Relaxed surfaces of Mg5ZnN4 (Pmmn)

Miller indices refer to the conventional cell with roughly a = 6.8 Å, b = 7.1 Å, c = 5.2 Å. A slab's termination, or an adsorbate's site, needn't be the most stable one. Unless it was free, the lattice is the bulk crystal's, which may come from another functional.

A (021) slab (40 Mg, 32 N and 8 Zn atoms), relaxed in r2SCAN:
80
Lattice="6.7041 0 0 0 12.4579 0 0 0 25.0793" pbc="T T F"
Mg 1.676 8.09 7.314
Mg 0.039 11.272 7.326
Mg 3.313 11.272 7.326
Zn 5.028 7.773 7.633
Mg 0.006 5.152 7.763
Mg 3.346 5.152 7.763
N 1.676 10.104 7.86
Mg 3.353 2.526 8.04
Mg 6.703 2.526 8.04
N 1.676 3.884 8.015
N 5.028 3.884 7.991
N 0.054 7.232 8.062
N 3.298 7.232 8.062
N 5.028 10.237 8.054
N 3.354 0.546 8.432
N 6.702 0.546 8.432
Mg 3.364 9.321 9.089
Mg 6.692 9.321 9.089
Mg 5.028 12.121 9.108
Zn 1.676 12.296 9.148
Mg 0.035 6.828 10.094
Mg 3.317 6.828 10.094
Zn 5.028 3.814 10.15
Mg 1.676 3.901 10.164
Mg 3.374 1.132 10.675
Mg 6.683 1.132 10.675
N 3.354 3.119 11.045
N 6.702 3.119 11.045
N 1.676 5.952 11.006
N 5.028 6.019 11.007
N 0.003 8.922 11.134
N 3.349 8.922 11.134
N 5.028 12.236 11.148
N 1.676 12.23 11.167
Mg 3.362 10.971 11.507
Mg 6.694 10.971 11.507
Mg 5.028 7.942 11.833
Zn 1.676 7.951 11.842
Mg 3.39 5.047 11.998
Mg 6.666 5.047 11.998
Mg 0.038 2.701 13.081
Mg 3.314 2.701 13.081
Mg 1.676 12.264 13.247
Zn 5.028 12.255 13.238
Mg 0.01 9.234 13.572
Mg 3.342 9.234 13.572
N 1.676 7.969 13.932
N 5.028 7.976 13.913
N 3.356 11.283 13.945
N 6.701 11.283 13.945
N 0.002 4.629 14.034
N 3.35 4.629 14.034
N 1.676 1.729 14.072
N 5.028 1.796 14.074
Mg 0.022 6.615 14.404
Mg 3.331 6.615 14.404
Mg 5.028 3.847 14.916
Zn 1.676 3.934 14.929
Mg 3.387 0.919 14.986
Mg 6.669 0.919 14.986
Zn 5.028 7.909 15.932
Mg 1.676 8.085 15.972
Mg 0.012 10.884 15.99
Mg 3.34 10.884 15.99
N 0.002 7.201 16.647
N 3.35 7.201 16.647
N 3.406 0.515 17.017
N 6.65 0.515 17.017
Mg 0.001 5.222 17.039
Mg 3.351 5.222 17.039
N 1.676 9.969 17.025
N 1.676 3.863 17.089
N 5.028 3.863 17.064
N 5.028 10.102 17.219
Mg 3.358 2.596 17.316
Mg 6.699 2.596 17.316
Zn 1.676 12.433 17.446
Mg 3.391 8.933 17.754
Mg 6.665 8.933 17.754
Mg 5.028 12.116 17.766

A (201) slab (40 Mg, 32 N and 8 Zn atoms), relaxed in r2SCAN:
80
Lattice="7.0533 0 0 0 12.2636 0 0 0 24.1658" pbc="T T F"
Mg 3.702 3.523 7.327
Mg 6.878 3.523 7.327
Mg 3.746 9.658 7.307
Mg 6.834 9.658 7.307
Mg 5.29 0.784 7.353
Zn 5.29 6.974 7.563
N 1.763 4.385 7.745
N 1.763 10.511 7.75
N 5.29 4.881 7.838
N 5.29 11.006 7.781
N 3.58 1.607 8.005
N 7 1.607 8.005
N 3.572 7.758 8.038
N 7.008 7.758 8.038
Mg 0.386 5.772 8.478
Mg 3.141 5.772 8.478
Mg 0.39 11.892 8.502
Mg 3.136 11.892 8.502
Zn 1.763 2.457 8.591
Mg 1.763 8.602 8.558
Mg 5.29 4.895 9.977
Zn 5.29 11.033 9.979
Mg 3.902 1.714 10.056
Mg 6.678 1.714 10.056
Mg 3.883 7.828 10.109
Mg 6.697 7.828 10.109
N 1.763 2.556 10.631
N 1.763 8.687 10.611
N 3.544 5.823 10.654
N 7.036 5.823 10.654
N 3.532 11.977 10.659
N 7.047 11.977 10.659
N 5.29 3.041 10.83
N 5.29 9.187 10.836
Mg 1.763 0.622 11.281
Zn 1.763 6.752 11.296
Mg 0.349 3.868 11.385
Mg 3.178 3.868 11.385
Mg 0.348 10.016 11.35
Mg 3.178 10.016 11.35
Mg 3.876 5.999 12.781
Mg 6.704 5.999 12.781
Mg 3.875 12.115 12.816
Mg 6.705 12.115 12.816
Zn 5.29 3.115 12.869
Mg 5.29 9.245 12.884
N 1.763 0.681 13.33
N 1.763 6.827 13.336
N 0.017 4.044 13.512
N 3.51 4.044 13.512
N 5.29 7.312 13.535
N 0.006 10.155 13.507
N 3.521 10.155 13.507
N 5.29 1.181 13.555
Mg 0.356 2.04 14.057
Mg 3.171 2.04 14.057
Mg 0.375 8.153 14.11
Mg 3.151 8.153 14.11
Mg 1.763 4.972 14.189
Zn 1.763 11.098 14.187
Mg 5.29 1.266 15.608
Zn 5.29 7.41 15.575
Mg 3.912 4.095 15.688
Mg 6.668 4.095 15.688
Mg 3.917 10.239 15.663
Mg 6.663 10.239 15.663
N 0.046 2.11 16.128
N 3.481 2.11 16.128
N 0.053 8.261 16.161
N 3.473 8.261 16.161
N 1.763 4.987 16.328
N 5.29 5.483 16.42
N 1.763 11.125 16.384
N 5.29 11.62 16.416
Zn 1.763 2.893 16.603
Mg 0.176 6.345 16.839
Mg 3.351 6.345 16.839
Mg 1.763 9.083 16.813
Mg 0.219 0.21 16.859
Mg 3.308 0.21 16.859

A (031) slab (50 Mg, 40 N and 10 Zn atoms), relaxed in r2SCAN with the first 40 atoms held:
100
Lattice="6.7041 0 0 0 16.9415 0 0 0 25.2867" pbc="T T F"
N 3.356 16.583 11.065
N 6.7 16.583 11.065
Mg 0.017 4.255 11.277
Mg 3.335 4.255 11.277
Mg 3.369 12.715 11.283
Mg 6.687 12.715 11.283
Mg 1.676 7.304 11.435
Zn 5.028 7.289 11.442
N 1.676 2.93 11.509
N 5.028 2.943 11.482
Zn 1.676 15.525 11.549
Mg 5.028 15.511 11.556
Mg 3.369 1.618 11.714
Mg 6.687 1.618 11.714
Mg 0.017 10.1 11.709
Mg 3.335 10.1 11.709
N 0.004 6.232 11.926
N 3.348 6.232 11.926
N 1.676 9.059 12.56
N 5.028 9.087 12.568
N 3.356 11.915 13.203
N 6.7 11.915 13.203
Mg 3.369 8.046 13.42
Mg 6.687 8.046 13.42
Mg 0.017 16.528 13.415
Mg 3.335 16.528 13.415
Mg 1.676 2.635 13.573
Zn 5.028 2.621 13.58
N 1.676 15.203 13.647
N 5.028 15.216 13.62
Mg 5.028 10.842 13.694
Zn 1.676 10.857 13.687
Mg 0.017 5.431 13.846
Mg 3.335 5.431 13.846
Mg 3.369 13.891 13.851
Mg 6.687 13.891 13.851
N 0.004 1.563 14.064
N 3.348 1.563 14.064
N 1.676 4.391 14.698
N 5.028 4.419 14.706
Mg 1.676 16.542 7.115
Zn 5.028 15.682 7.332
Mg 0.008 2.723 7.639
Mg 3.344 2.723 7.639
N 0.061 15.701 7.785
N 3.292 15.701 7.785
N 1.676 1.558 8.041
N 5.028 1.693 8.254
Mg 3.466 0.434 9.011
Mg 6.59 0.434 9.011
N 0.031 4.266 9.068
N 3.321 4.266 9.068
Mg 3.36 8.907 9.134
Mg 6.696 8.907 9.134
Mg 0.008 6.278 9.198
Mg 3.344 6.278 9.198
N 5.028 7.633 9.299
N 1.676 7.654 9.31
Mg 1.676 11.804 9.326
Zn 1.676 3.253 9.498
Mg 5.028 3.304 9.491
Zn 5.028 11.666 9.523
Mg 0.05 14.633 9.451
Mg 3.302 14.633 9.451
N 0.02 10.859 9.839
N 3.332 10.859 9.839
N 1.676 13.634 10.352
N 5.028 13.684 10.382
Mg 3.38 3.368 15.504
Mg 6.676 3.368 15.504
N 0.006 7.293 15.492
N 3.346 7.293 15.492
Zn 5.028 14.839 15.61
Mg 1.676 14.935 15.648
Zn 1.676 6.165 15.799
Mg 5.028 6.164 15.839
N 5.028 10.583 15.839
Mg 0.013 9.357 15.915
Mg 3.34 9.357 15.915
N 1.676 10.604 15.872
Mg 0 11.958 15.943
Mg 3.352 11.958 15.943
Mg 3.379 0.735 16.013
Mg 6.677 0.735 16.013
N 0 13.981 16.147
N 3.352 13.981 16.147
N 1.676 16.662 16.996
N 5.028 16.695 17.11
N 3.376 2.551 17.404
N 6.681 2.551 17.404
Mg 3.388 15.475 17.538
Mg 6.668 15.475 17.538
Mg 0.03 6.965 17.691
Mg 3.322 6.965 17.691
Zn 1.676 1.716 17.757
N 5.028 5.764 17.937
Mg 5.028 1.616 18.004
N 1.676 5.747 17.971
Mg 0.004 4.438 18.168
Mg 3.348 4.438 18.168
